Relaxed crystal structures

La12CrMo11N36 (P1), relaxed in r2SCAN:
{"group": "P1", "cell": {"a": 10.704, "b": 10.102, "c": 10.673, "alpha": 90.04, "beta": 75.49, "gamma": 61.57}, "sites": [["La", "1a", 0.833, 0.176, 0.083], ["La", "1a", 0.1672, 0.5096, 0.4172], ["La", "1a", 0.4969, 0.8413, 0.7443], ["La", "1a", 0.1645, 0.8238, 0.905], ["La", "1a", 0.8344, 0.487, 0.5802], ["La", "1a", 0.4982, 0.1586, 0.2426], ["La", "1a", 0.8347, 0.7645, 0.0836], ["La", "1a", 0.1779, 0.089, 0.419], ["La", "1a", 0.5012, 0.4306, 0.7477], ["La", "1a", 0.1653, 0.2331, 0.9158], ["La", "1a", 0.8291, 0.8997, 0.5796], ["La", "1a", 0.4966, 0.5716, 0.2515], ["Cr", "1a", 0.3063, 0.7572, 0.5558], ["Mo", "1a", 0.9701, 0.4245, 0.2235], ["Mo", "1a", 0.6377, 0.0889, 0.8875], ["Mo", "1a", 0.0279, 0.5742, 0.7737], ["Mo", "1a", 0.6963, 0.2401, 0.4401], ["Mo", "1a", 0.3618, 0.9071, 0.1055], ["Mo", "1a", 0.6951, 0.5608, 0.9407], ["Mo", "1a", 0.0327, 0.8923, 0.272], ["Mo", "1a", 0.3647, 0.2279, 0.6067], ["Mo", "1a", 0.3007, 0.4415, 0.0555], ["Mo", "1a", 0.9732, 0.0999, 0.7205], ["Mo", "1a", 0.6324, 0.7717, 0.3909], ["N", "1a", 0.3595, 0.706, 0.6925], ["N", "1a", 0.3181, 0.6126, 0.4744], ["N", "1a", 0.1149, 0.9201, 0.602], ["N", "1a", 0.4296, 0.804, 0.4397], ["N", "1a", 0.6365, 0.2926, 0.2936], ["N", "1a", 0.9712, 0.6244, 0.6256], ["N", "1a", 0.3043, 0.9559, 0.9573], ["N", "1a", 0.0297, 0.3737, 0.37], ["N", "1a", 0.6953, 0.0382, 0.0354], ["N", "1a", 0.0236, 0.1014, 0.871], ["N", "1a", 0.3561, 0.4377, 0.2044], ["N", "1a", 0.6925, 0.7646, 0.5369], ["N", "1a", 0.9774, 0.8991, 0.1229], ["N", "1a", 0.6381, 0.5674, 0.7923], ["N", "1a", 0.3101, 0.2337, 0.4575], ["N", "1a", 0.9921, 0.2625, 0.1361], ["N", "1a", 0.6545, 0.9291, 0.8016], ["N", "1a", 0.0027, 0.7375, 0.8613], ["N", "1a", 0.674, 0.4022, 0.5273], ["N", "1a", 0.3399, 0.0695, 0.1918], ["N", "1a", 0.6718, 0.4223, 0.0285], ["N", "1a", 0.0082, 0.7535, 0.3589], ["N", "1a", 0.3392, 0.0901, 0.6942], ["N", "1a", 0.3222, 0.5799, 0.9656], ["N", "1a", 0.9935, 0.2395, 0.6318], ["N", "1a", 0.6525, 0.9122, 0.303], ["N", "1a", 0.7655, 0.5927, 0.2671], ["N", "1a", 0.4351, 0.2613, 0.9337], ["N", "1a", 0.2331, 0.4083, 0.7289], ["N", "1a", 0.8993, 0.0707, 0.3963], ["N", "1a", 0.565, 0.7393, 0.0655], ["N", "1a", 0.8992, 0.524, 0.897], ["N", "1a", 0.2357, 0.8576, 0.2334], ["N", "1a", 0.5677, 0.1922, 0.5667], ["N", "1a", 0.0987, 0.4729, 0.0971], ["N", "1a", 0.7705, 0.1311, 0.7609]]}

TlLa11Mo12N36 (C2), relaxed in HSEsol:
{"group": "C2", "cell": {"a": 18.54, "b": 9.927, "c": 10.642, "beta": 106.94}, "sites": [["Tl", "2a", 0, 0.0893, 0], ["La", "4c", 0.3332, 0.0908, 0.3305], ["La", "4c", 0.1614, 0.9144, 0.1615], ["La", "2b", 0, 0.4056, 0.5], ["La", "2a", 0, 0.6779, 0], ["La", "4c", 0.33, 0.681, 0.3339], ["La", "4c", 0.1623, 0.3166, 0.1683], ["La", "2b", 0, 0.8195, 0.5], ["Mo", "4c", 0.9339, 0.4023, 0.1417], ["Mo", "4c", 0.0992, 0.5904, 0.31], ["Mo", "4c", 0.266, 0.4078, 0.4768], ["Mo", "4c", 0.4337, 0.5915, 0.6415], ["Mo", "4c", 0.5974, 0.4146, 0.8062], ["Mo", "4c", 0.7666, 0.5899, 0.975], ["N", "4c", 0.09, 0.1116, 0.2059], ["N", "4c", 0.2613, 0.8892, 0.3749], ["N", "4c", 0.4297, 0.1126, 0.5435], ["N", "4c", 0.5962, 0.882, 0.7124], ["N", "4c", 0.7638, 0.1139, 0.8797], ["N", "4c", 0.9355, 0.8962, 0.0499], ["N", "4c", 0.9271, 0.2507, 0.0554], ["N", "4c", 0.0868, 0.7399, 0.2205], ["N", "4c", 0.2528, 0.256, 0.3897], ["N", "4c", 0.4178, 0.7434, 0.5556], ["N", "4c", 0.5871, 0.2609, 0.7245], ["N", "4c", 0.7581, 0.7408, 0.8888], ["N", "4c", 0.0347, 0.4745, 0.1852], ["N", "4c", 0.2011, 0.5227, 0.3515], ["N", "4c", 0.3681, 0.4749, 0.5195], ["N", "4c", 0.5352, 0.5269, 0.6762], ["N", "4c", 0.7001, 0.4792, 0.8496], ["N", "4c", 0.8684, 0.5164, 0.0168]]}

La12OsMo11N36 (P1), relaxed in HSEsol:
{"group": "P1", "cell": {"a": 10.644, "b": 10.018, "c": 10.611, "alpha": 90.19, "beta": 75.46, "gamma": 61.23}, "sites": [["La", "1a", 0.833, 0.176, 0.083], ["La", "1a", 0.1636, 0.5049, 0.4106], ["La", "1a", 0.501, 0.8458, 0.751], ["La", "1a", 0.1674, 0.8233, 0.9118], ["La", "1a", 0.8356, 0.4882, 0.5764], ["La", "1a", 0.5027, 0.1551, 0.2438], ["La", "1a", 0.8412, 0.7607, 0.0849], ["La", "1a", 0.1834, 0.0854, 0.4243], ["La", "1a", 0.519, 0.4171, 0.7552], ["La", "1a", 0.1576, 0.2392, 0.9094], ["La", "1a", 0.8251, 0.9039, 0.5756], ["La", "1a", 0.4934, 0.5739, 0.2386], ["Os", "1a", 0.313, 0.7416, 0.557], ["Mo", "1a", 0.9705, 0.422, 0.2212], ["Mo", "1a", 0.6438, 0.0842, 0.8876], ["Mo", "1a", 0.0286, 0.578, 0.7711], ["Mo", "1a", 0.6948, 0.244, 0.4397], ["Mo", "1a", 0.3606, 0.9119, 0.1058], ["Mo", "1a", 0.6997, 0.5621, 0.9379], ["Mo", "1a", 0.0336, 0.8946, 0.2723], ["Mo", "1a", 0.3665, 0.2295, 0.6068], ["Mo", "1a", 0.3026, 0.4362, 0.0533], ["Mo", "1a", 0.9742, 0.1018, 0.7194], ["Mo", "1a", 0.6299, 0.7728, 0.3888], ["N", "1a", 0.3671, 0.6998, 0.7012], ["N", "1a", 0.3253, 0.5965, 0.4596], ["N", "1a", 0.1172, 0.9288, 0.5978], ["N", "1a", 0.425, 0.8167, 0.4288], ["N", "1a", 0.6361, 0.2963, 0.2932], ["N", "1a", 0.9724, 0.6271, 0.6228], ["N", "1a", 0.303, 0.9617, 0.9584], ["N", "1a", 0.0306, 0.3697, 0.3666], ["N", "1a", 0.7004, 0.0357, 0.0352], ["N", "1a", 0.0248, 0.0991, 0.8694], ["N", "1a", 0.3579, 0.433, 0.2006], ["N", "1a", 0.6872, 0.7672, 0.5358], ["N", "1a", 0.9795, 0.8994, 0.1233], ["N", "1a", 0.6432, 0.5691, 0.7905], ["N", "1a", 0.3124, 0.2355, 0.4583], ["N", "1a", 0.9926, 0.2617, 0.132], ["N", "1a", 0.6637, 0.9231, 0.8008], ["N", "1a", 0.0078, 0.7385, 0.8586], ["N", "1a", 0.6731, 0.4039, 0.529], ["N", "1a", 0.3406, 0.0716, 0.193], ["N", "1a", 0.6755, 0.4228, 0.0228], ["N", "1a", 0.0102, 0.756, 0.358], ["N", "1a", 0.3422, 0.0906, 0.6915], ["N", "1a", 0.3265, 0.5738, 0.9658], ["N", "1a", 0.9918, 0.2468, 0.6363], ["N", "1a", 0.6577, 0.9087, 0.299], ["N", "1a", 0.7665, 0.5915, 0.2663], ["N", "1a", 0.4413, 0.2561, 0.9311], ["N", "1a", 0.2313, 0.4079, 0.7307], ["N", "1a", 0.8974, 0.0731, 0.3961], ["N", "1a", 0.564, 0.7402, 0.0619], ["N", "1a", 0.9021, 0.5283, 0.8977], ["N", "1a", 0.2369, 0.8578, 0.2305], ["N", "1a", 0.5704, 0.1922, 0.5662], ["N", "1a", 0.0988, 0.472, 0.0969], ["N", "1a", 0.7688, 0.1336, 0.7608]]}

SrLa11Mo11TcN36 (P1), relaxed in HSEsol:
{"group": "P1", "cell": {"a": 10.631, "b": 10.006, "c": 10.619, "alpha": 90.08, "beta": 75.38, "gamma": 61.51}, "sites": [["Sr", "1a", 0.8334, 0.1736, 0.0866], ["La", "1a", 0.165, 0.5049, 0.4175], ["La", "1a", 0.4999, 0.8447, 0.7532], ["La", "1a", 0.1634, 0.8272, 0.9205], ["La", "1a", 0.8325, 0.4901, 0.5829], ["La", "1a", 0.5042, 0.1588, 0.2447], ["La", "1a", 0.8382, 0.7612, 0.084], ["La", "1a", 0.1716, 0.0977, 0.4167], ["La", "1a", 0.5113, 0.4222, 0.7553], ["La", "1a", 0.1603, 0.2376, 0.9148], ["La", "1a", 0.8277, 0.9039, 0.5795], ["La", "1a", 0.4986, 0.5684, 0.2445], ["Tc", "1a", 0.3048, 0.7594, 0.5562], ["Mo", "1a", 0.9728, 0.423, 0.2247], ["Mo", "1a", 0.6408, 0.086, 0.8914], ["Mo", "1a", 0.0294, 0.5763, 0.7745], ["Mo", "1a", 0.6938, 0.2444, 0.4435], ["Mo", "1a", 0.3628, 0.9106, 0.109], ["Mo", "1a", 0.6971, 0.5625, 0.9418], ["Mo", "1a", 0.0321, 0.8934, 0.2763], ["Mo", "1a", 0.3661, 0.2271, 0.6086], ["Mo", "1a", 0.3027, 0.4389, 0.0576], ["Mo", "1a", 0.9712, 0.1031, 0.724], ["Mo", "1a", 0.6363, 0.7711, 0.3907], ["N", "1a", 0.3589, 0.709, 0.6988], ["N", "1a", 0.32, 0.6045, 0.4741], ["N", "1a", 0.1099, 0.9236, 0.595], ["N", "1a", 0.43, 0.806, 0.4345], ["N", "1a", 0.6306, 0.2989, 0.3013], ["N", "1a", 0.972, 0.6264, 0.6274], ["N", "1a", 0.3048, 0.9606, 0.9616], ["N", "1a", 0.0295, 0.3729, 0.3737], ["N", "1a", 0.6961, 0.0318, 0.0371], ["N", "1a", 0.0294, 0.0964, 0.8676], ["N", "1a", 0.3571, 0.4358, 0.2061], ["N", "1a", 0.6909, 0.7657, 0.5385], ["N", "1a", 0.9793, 0.8912, 0.1291], ["N", "1a", 0.6391, 0.5697, 0.794], ["N", "1a", 0.3125, 0.2317, 0.4596], ["N", "1a", 0.9955, 0.2632, 0.1392], ["N", "1a", 0.6602, 0.9267, 0.8024], ["N", "1a", 0.0092, 0.7371, 0.8611], ["N", "1a", 0.6717, 0.4056, 0.5325], ["N", "1a", 0.3423, 0.071, 0.1962], ["N", "1a", 0.6731, 0.4255, 0.0271], ["N", "1a", 0.0116, 0.7545, 0.3652], ["N", "1a", 0.3417, 0.0892, 0.6957], ["N", "1a", 0.3259, 0.576, 0.9683], ["N", "1a", 0.9923, 0.2433, 0.6385], ["N", "1a", 0.6578, 0.9108, 0.3059], ["N", "1a", 0.7681, 0.5932, 0.2676], ["N", "1a", 0.4387, 0.2589, 0.9365], ["N", "1a", 0.2327, 0.4066, 0.7307], ["N", "1a", 0.8967, 0.0726, 0.3992], ["N", "1a", 0.5649, 0.7404, 0.0674], ["N", "1a", 0.9015, 0.5271, 0.8996], ["N", "1a", 0.2348, 0.862, 0.2339], ["N", "1a", 0.5687, 0.1927, 0.5708], ["N", "1a", 0.101, 0.4718, 0.0986], ["N", "1a", 0.7688, 0.1358, 0.7656]]}

La12Mo11ReON35 (P1), relaxed in HSEsol:
{"group": "P1", "cell": {"a": 10.551, "b": 10.05, "c": 10.612, "alpha": 90.34, "beta": 75.73, "gamma": 61.48}, "sites": [["La", "1a", 0.833, 0.176, 0.083], ["La", "1a", 0.1677, 0.5108, 0.422], ["La", "1a", 0.4932, 0.8453, 0.7548], ["La", "1a", 0.1667, 0.8196, 0.9235], ["La", "1a", 0.8296, 0.4976, 0.5786], ["La", "1a", 0.5016, 0.1572, 0.2522], ["La", "1a", 0.8322, 0.7644, 0.0882], ["La", "1a", 0.177, 0.0929, 0.4204], ["La", "1a", 0.5082, 0.4252, 0.7561], ["La", "1a", 0.1602, 0.2421, 0.917], ["La", "1a", 0.8158, 0.9045, 0.5771], ["La", "1a", 0.5, 0.5694, 0.2435], ["Re", "1a", 0.3161, 0.7383, 0.56], ["Mo", "1a", 0.9654, 0.4283, 0.2268], ["Mo", "1a", 0.6374, 0.0893, 0.8919], ["Mo", "1a", 0.0274, 0.5811, 0.7762], ["Mo", "1a", 0.6982, 0.2408, 0.4435], ["Mo", "1a", 0.3626, 0.9105, 0.1101], ["Mo", "1a", 0.6993, 0.5615, 0.9399], ["Mo", "1a", 0.0312, 0.8945, 0.2784], ["Mo", "1a", 0.3636, 0.2304, 0.6117], ["Mo", "1a", 0.3006, 0.4383, 0.0603], ["Mo", "1a", 0.9712, 0.1072, 0.7226], ["Mo", "1a", 0.6208, 0.7787, 0.3939], ["O", "1a", 0.1187, 0.9422, 0.5898], ["N", "1a", 0.358, 0.7015, 0.712], ["N", "1a", 0.3476, 0.5789, 0.4664], ["N", "1a", 0.4148, 0.831, 0.4296], ["N", "1a", 0.6432, 0.2917, 0.2948], ["N", "1a", 0.9674, 0.6315, 0.6298], ["N", "1a", 0.3013, 0.963, 0.965], ["N", "1a", 0.0273, 0.3773, 0.3719], ["N", "1a", 0.6933, 0.0398, 0.0396], ["N", "1a", 0.0277, 0.0976, 0.8691], ["N", "1a", 0.3585, 0.4312, 0.2069], ["N", "1a", 0.6795, 0.7713, 0.5425], ["N", "1a", 0.9717, 0.9023, 0.132], ["N", "1a", 0.6405, 0.5705, 0.7934], ["N", "1a", 0.3074, 0.2368, 0.4637], ["N", "1a", 0.9893, 0.2669, 0.1381], ["N", "1a", 0.656, 0.9302, 0.805], ["N", "1a", 0.0025, 0.7424, 0.8657], ["N", "1a", 0.6765, 0.3987, 0.5341], ["N", "1a", 0.3407, 0.0711, 0.1975], ["N", "1a", 0.6762, 0.4221, 0.0248], ["N", "1a", 0.0096, 0.7557, 0.3652], ["N", "1a", 0.338, 0.0941, 0.6987], ["N", "1a", 0.3272, 0.5752, 0.9746], ["N", "1a", 0.9831, 0.255, 0.6483], ["N", "1a", 0.6574, 0.9098, 0.3049], ["N", "1a", 0.7578, 0.5943, 0.2738], ["N", "1a", 0.4333, 0.2602, 0.9349], ["N", "1a", 0.2319, 0.4106, 0.7334], ["N", "1a", 0.901, 0.0705, 0.4051], ["N", "1a", 0.5674, 0.7395, 0.0645], ["N", "1a", 0.9024, 0.5282, 0.9009], ["N", "1a", 0.2349, 0.8587, 0.2322], ["N", "1a", 0.5699, 0.1903, 0.5673], ["N", "1a", 0.0948, 0.4769, 0.1014], ["N", "1a", 0.7689, 0.1364, 0.7671]]}
